Relaxed structures from a DFT study of Si on Co's site paired with one Co vacancy in CoSi (P213)

They can include metastable forms and reference structures, such as a clean host or a free molecule. Learned potentials proposed many of the starting structures, and made any amorphous part.

A periodic cell (Co62Si65), relaxed in r2SCAN:
127
Lattice="8.7646 8.7646 0 8.7646 0 8.7646 8.7646 -8.7646 0" pbc="T T T"
Co 5.042 -3.768 0.633
Co 9.378 -3.72 0.639
Co 13.786 -3.731 0.639
Co 5.052 0.639 0.624
Co 9.403 0.638 0.64
Co 13.783 0.66 0.615
Si 14.72 2.814 0.615
Si 9.411 -8.119 0.671
Si 10.333 -5.736 0.677
Si 5.898 -1.52 0.683
Si 10.268 -1.501 0.683
Si 14.647 -1.482 0.667
Si 5.898 2.889 0.682
Si 10.271 2.869 0.688
Co 9.391 5.011 0.654
Si 10.323 7.109 0.686
Co 8.197 -6.071 1.501
Co 12.514 -5.91 1.54
Si 7.252 -3.698 1.503
Si 11.646 -3.668 1.522
Co 12.507 -1.537 1.546
Co 16.911 -1.419 1.482
Si 7.266 0.683 1.503
Si 11.63 0.686 1.507
Si 15.854 0.73 1.525
Co 8.123 2.835 1.549
Co 12.522 2.818 1.545
Si 11.666 5.037 1.508
Si 7.255 5.085 1.51
Co 3.754 -1.564 1.552
Co 8.122 -1.551 1.55
Si 3.039 0.681 1.579
Co 19.045 -0.538 2.702
Co 14.7 -5.015 2.834
Co 5.932 -0.641 2.825
Co 10.315 -0.641 2.833
Co 10.313 3.75 2.826
Co 14.717 3.724 2.806
Co 10.301 -5.015 2.851
Si 9.444 -2.869 2.884
Si 13.83 -2.872 2.877
Co 14.671 -0.652 2.856
Si 5.095 1.526 2.884
Si 9.452 1.508 2.866
Si 13.804 1.512 2.905
Si 9.425 5.907 2.86
Si 13.833 5.871 2.87
Si 18.212 1.591 3.048
Si 12.467 -5.064 3.703
Co 7.207 -2.839 3.739
Co 11.599 -2.834 3.744
Co 15.99 -2.814 3.721
Si 8.074 -0.689 3.69
Si 12.453 -0.688 3.704
Si 16.833 -0.666 3.692
Co 11.589 1.549 3.749
Co 7.224 1.558 3.728
Si 8.077 3.707 3.686
Si 12.461 3.695 3.692
Si 16.832 3.708 3.702
Co 11.571 5.953 3.732
Si 12.463 8.071 3.704
Co 11.619 -7.226 3.753
Co 15.971 1.556 3.756
Co 13.789 -8.124 5.02
Co 9.406 -3.743 5.028
Co 13.795 -3.748 5.028
Co 18.159 -3.742 5.013
Co 9.416 0.628 5.005
Co 13.779 0.636 5.036
Si 10.271 2.891 5.048
Co 13.776 5.014 5.017
Si 14.658 -5.898 5.076
Si 10.278 -1.512 5.071
Si 14.647 -1.514 5.072
Si 19.029 -1.509 5.069
Co 18.171 0.619 5.053
Si 14.644 2.875 5.071
Si 19.054 2.883 5.098
Si 14.645 7.252 5.057
Co 12.507 -5.934 5.936
Co 16.874 -5.945 5.947
Si 11.644 -3.704 5.887
Si 16.02 -3.699 5.883
Co 8.128 -1.565 5.916
Co 12.498 -1.551 5.939
Co 16.882 -1.553 5.925
Co 21.275 -1.553 5.933
Si 7.255 0.69 5.856
Si 11.632 0.668 5.901
Si 16.015 0.681 5.9
Si 20.421 0.682 5.908
Co 16.889 2.825 5.934
Si 11.633 5.066 5.883
Si 16.016 5.057 5.883
Co 12.494 2.813 5.953
Si 9.457 1.515 7.131
Co 14.719 -5.052 7.223
Co 19.072 -5.022 7.21
Co 14.695 -0.65 7.215
Co 19.076 -0.648 7.214
Co 23.483 -0.587 7.197
Co 14.69 3.739 7.213
Co 19.076 3.736 7.221
Si 13.839 -2.886 7.254
Si 18.199 -2.881 7.253
Co 10.296 -0.637 7.292
Si 13.831 1.5 7.259
Si 18.211 1.502 7.268
Si 22.628 1.541 7.288
Si 13.82 5.883 7.255
Si 18.206 5.871 7.261
Si 16.804 8.04 8.009
Si 16.811 -5.124 8.103
Co 11.625 -2.872 8.104
Co 15.977 -2.838 8.119
Co 20.35 -2.833 8.123
Si 12.47 -0.704 8.09
Si 16.843 -0.69 8.077
Si 21.221 -0.685 8.072
Co 15.978 1.549 8.122
Co 20.355 1.549 8.128
Si 12.465 3.7 8.072
Si 16.839 3.691 8.077
Si 21.23 3.682 8.082
Co 15.961 5.924 8.127
Co 11.486 1.516 8.221

A periodic cell (Co62Si65), relaxed in r2SCAN:
127
Lattice="8.7646 8.7646 0 8.7646 0 8.7646 8.7646 -8.7646 0" pbc="T T T"
Si 10.412 -5.858 0.62
Co 9.401 -3.762 0.636
Co 5.028 -3.748 0.637
Co 13.789 -3.73 0.642
Co 5.001 0.643 0.602
Co 9.403 0.639 0.644
Co 13.768 0.649 0.632
Co 9.395 5.021 0.649
Si 9.4 -8.1 0.689
Si 5.894 -1.514 0.686
Si 10.265 -1.509 0.685
Si 14.633 -1.503 0.677
Si 5.891 2.883 0.67
Si 10.268 2.872 0.689
Si 14.661 2.868 0.672
Si 10.318 7.143 0.674
Co 8.213 -6.066 1.534
Co 12.524 -5.912 1.525
Si 7.266 -3.707 1.499
Si 11.64 -3.678 1.511
Co 8.126 -1.557 1.549
Co 3.737 -1.548 1.548
Co 16.928 -1.438 1.498
Si 7.265 0.685 1.508
Si 11.629 0.684 1.506
Si 2.977 0.753 1.546
Co 12.508 2.83 1.549
Si 7.259 5.079 1.512
Si 11.653 5.054 1.508
Co 12.497 -1.546 1.554
Si 15.872 0.693 1.552
Co 8.123 2.834 1.552
Co 19.05 -0.545 2.724
Co 10.314 -5.031 2.832
Co 14.695 -5.018 2.828
Co 5.93 -0.635 2.815
Co 10.311 -0.642 2.832
Co 14.711 3.737 2.81
Co 10.312 3.752 2.831
Si 9.447 -2.882 2.875
Si 13.825 -2.878 2.877
Co 14.668 -0.661 2.854
Si 5.086 1.519 2.879
Si 9.447 1.508 2.873
Si 13.806 1.511 2.896
Si 9.429 5.905 2.87
Si 13.828 5.886 2.869
Si 18.198 1.583 3.069
Si 12.466 -5.06 3.703
Co 7.208 -2.837 3.735
Co 11.592 -2.836 3.744
Co 15.985 -2.82 3.726
Si 8.076 -0.689 3.689
Si 12.448 -0.687 3.707
Si 16.832 -0.676 3.706
Co 7.219 1.55 3.739
Co 11.592 1.555 3.739
Si 8.078 3.703 3.692
Si 12.456 3.704 3.692
Si 16.835 3.707 3.692
Co 11.574 5.959 3.729
Si 12.458 8.088 3.692
Co 11.617 -7.215 3.765
Co 15.959 1.553 3.761
Co 13.793 -8.123 5.021
Co 9.405 -3.747 5.022
Co 13.791 -3.74 5.026
Co 18.172 -3.742 5.023
Co 9.413 0.629 5.014
Co 13.778 0.641 5.033
Co 13.775 5.013 5.014
Si 14.654 -5.888 5.064
Si 10.274 -1.509 5.073
Si 14.643 -1.512 5.077
Si 19.03 -1.511 5.072
Co 18.166 0.617 5.066
Si 10.28 2.882 5.061
Si 14.646 2.881 5.067
Si 19.054 2.887 5.098
Si 14.646 7.256 5.054
Co 12.512 -5.933 5.934
Co 16.875 -5.922 5.915
Si 11.641 -3.702 5.885
Si 16.02 -3.698 5.884
Co 8.138 -1.564 5.922
Co 16.882 -1.556 5.933
Co 21.265 -1.553 5.923
Co 12.485 -1.544 5.942
Si 7.266 0.681 5.878
Si 11.633 0.679 5.885
Si 16.01 0.681 5.905
Si 20.416 0.679 5.904
Co 16.891 2.827 5.935
Si 11.638 5.065 5.883
Si 16.019 5.061 5.88
Co 12.505 2.798 5.973
Co 19.105 -5.053 7.226
Co 14.706 -5.04 7.22
Co 14.693 -0.649 7.224
Co 19.077 -0.647 7.219
Co 23.444 -0.635 7.197
Si 9.501 1.568 7.173
Co 14.701 3.746 7.209
Co 19.079 3.737 7.224
Si 13.835 -2.882 7.253
Si 18.212 -2.878 7.257
Co 10.299 -0.562 7.306
Si 13.848 1.51 7.261
Si 18.213 1.504 7.272
Si 22.601 1.509 7.258
Si 13.816 5.88 7.253
Si 18.204 5.871 7.255
Si 16.788 8.031 8.015
Si 16.85 -5.076 8.076
Co 11.609 -2.864 8.099
Co 15.98 -2.841 8.123
Co 20.352 -2.829 8.12
Si 12.455 -0.697 8.088
Si 16.844 -0.692 8.083
Si 21.218 -0.69 8.075
Co 15.985 1.546 8.13
Co 20.36 1.55 8.128
Si 12.458 3.687 8.087
Si 16.841 3.693 8.079
Si 21.233 3.686 8.079
Co 15.966 5.926 8.132
Co 16.054 -7.258 8.152
